Relaxed structures: Fm-3m NaCl(100) on Amm2 BaTiO3(010)

3 cells of NaCl(100) on 2 of BaTiO3(010), with [011] along [100]; the film is strained by +1.2% and −3.5% in the plane and +0.7% along its normal. The learned potential PET-MAD placed the film on the substrate, for up to three pairs of terminations. DFT then relaxed up to 6 Å on each side of the interface, with the rest of the substrate held and the rest of the film rigid, and the same atoms of each slab alone.

The interface (14 Ba, 21 Cl, 21 Na, 42 O and 14 Ti atoms), relaxed in r2SCAN+rVV10:
112
Lattice="3.9716 0 0 0 11.3665 0 0 0 51.84" pbc="T T F"
O 1.984 1.417 6.648
O 1.984 7.101 6.648
Ba 0.003 0.006 7.707
Ba 0.003 5.689 7.707
O 3.967 3.015 7.805
O 3.967 8.698 7.805
Ti 1.995 2.628 7.891
Ti 1.995 8.311 7.891
O 1.982 4.432 9.191
O 1.982 10.115 9.191
O 1.986 1.513 9.31
O 1.986 7.196 9.31
O 3.968 0.065 10.64
Ti 1.992 5.599 10.637
O 3.968 5.748 10.64
Ti 1.992 11.283 10.637
Ba 0.003 2.854 10.69
Ba 0.003 8.537 10.69
O 1.986 1.513 12.1
O 1.986 4.354 12.054
O 1.986 7.196 12.1
O 1.986 10.038 12.054
Ba 0 0.007 13.494
Ti 1.986 2.783 13.494
O 0 2.919 13.494
Ba 0 5.691 13.494
Ti 1.986 8.466 13.494
O 0 8.603 13.494
O 1.986 1.513 14.888
O 1.986 4.354 14.935
O 1.986 7.196 14.888
O 1.986 10.038 14.935
O 0 0.078 16.328
Ba 0 2.849 16.328
Ti 1.986 5.625 16.328
O 0 5.761 16.328
Ba 0 8.532 16.328
Ti 1.986 11.308 16.328
O 1.986 4.354 17.722
O 1.986 10.038 17.722
O 1.986 1.513 17.769
O 1.986 7.196 17.769
Ba 0 0.007 19.163
Ti 1.986 2.783 19.163
O 0 2.919 19.163
Ba 0 5.691 19.163
Ti 1.986 8.466 19.163
O 0 8.603 19.163
O 1.992 1.518 20.546
O 1.99 7.205 20.533
O 1.993 4.338 20.644
O 1.993 10.037 20.634
Ba 3.963 8.545 21.938
O 0.035 0.088 22.013
Ba 3.962 2.876 21.987
Ti 1.928 5.598 22.045
O 0.031 5.751 22.02
Ti 1.926 11.312 22.012
O 1.999 7.201 23.32
O 1.997 1.541 23.354
O 1.993 4.451 23.513
O 1.999 10.148 23.48
Ti 1.98 8.394 24.664
O 0.012 8.694 24.702
Ti 1.987 2.651 24.772
O 0.006 3.03 24.853
Ba 3.97 0.012 24.981
Ba 3.968 5.776 25.028
O 1.989 1.421 26.026
O 1.993 7.271 26.012
Cl 0.003 10.044 28.005
Na 1.989 7.979 28.169
Na 1.988 0.676 28.271
Cl 0.004 6.021 28.362
Cl 0.003 2.456 28.562
Na 1.989 4.211 28.676
Cl 1.989 8.074 31.055
Na 0.003 9.964 31.056
Cl 1.989 0.453 31.155
Na 0.003 2.353 31.248
Na 0.003 6.181 31.181
Cl 1.989 4.29 31.318
Na 1.989 0.482 33.987
Cl 0.003 2.377 33.987
Na 1.989 4.271 33.987
Cl 0.003 6.165 33.987
Na 1.989 8.06 33.987
Cl 0.003 9.954 33.987
Cl 1.989 0.482 36.781
Na 0.003 2.377 36.781
Cl 1.989 4.271 36.781
Na 0.003 6.165 36.781
Cl 1.989 8.06 36.781
Na 0.003 9.954 36.781
Na 1.989 0.482 39.575
Cl 0.003 2.377 39.575
Na 1.989 4.271 39.575
Cl 0.003 6.165 39.575
Na 1.989 8.06 39.575
Cl 0.003 9.954 39.575
Cl 1.991 0.483 42.355
Na 0.012 2.382 42.386
Cl 1.991 4.272 42.355
Na 0.012 6.171 42.386
Cl 1.991 8.061 42.355
Na 0.012 9.96 42.386
Na 1.991 0.482 45.105
Na 1.991 4.271 45.105
Na 1.991 8.06 45.105
Cl 0.005 2.375 45.215
Cl 0.005 6.164 45.215
Cl 0.005 9.953 45.215

The strained slab of Fm-3m NaCl(100) alone (21 Cl and 21 Na atoms), relaxed in r2SCAN+rVV10:
42
Lattice="3.9716 0 0 0 11.3665 0 0 0 30.24" pbc="T T F"
Cl 0.004 2.359 6.693
Cl 0.004 6.148 6.696
Cl 0.005 9.936 6.69
Na 1.99 0.459 6.8
Na 1.989 4.252 6.815
Na 1.99 8.039 6.802
Cl 1.989 0.465 9.542
Na 0.003 2.358 9.511
Cl 1.988 4.255 9.545
Na 0.003 6.154 9.506
Cl 1.989 8.044 9.542
Na 0.003 9.937 9.506
Na 1.989 0.469 12.323
Cl 0.003 2.363 12.323
Na 1.989 4.258 12.323
Cl 0.003 6.152 12.323
Na 1.989 8.046 12.323
Cl 0.003 9.941 12.323
Cl 1.989 0.469 15.117
Na 0.003 2.363 15.117
Cl 1.989 4.258 15.117
Na 0.003 6.152 15.117
Cl 1.989 8.046 15.117
Na 0.003 9.941 15.117
Na 1.989 0.469 17.91
Cl 0.003 2.363 17.91
Na 1.989 4.258 17.91
Cl 0.003 6.152 17.91
Na 1.989 8.046 17.91
Cl 0.003 9.941 17.91
Cl 1.992 0.47 20.69
Na 0.012 2.369 20.721
Cl 1.992 4.259 20.69
Na 0.012 6.158 20.721
Cl 1.992 8.047 20.69
Na 0.012 9.947 20.721
Na 1.991 0.469 23.44
Na 1.991 4.258 23.44
Na 1.991 8.046 23.44
Cl 0.005 2.362 23.55
Cl 0.005 6.151 23.55
Cl 0.005 9.94 23.55
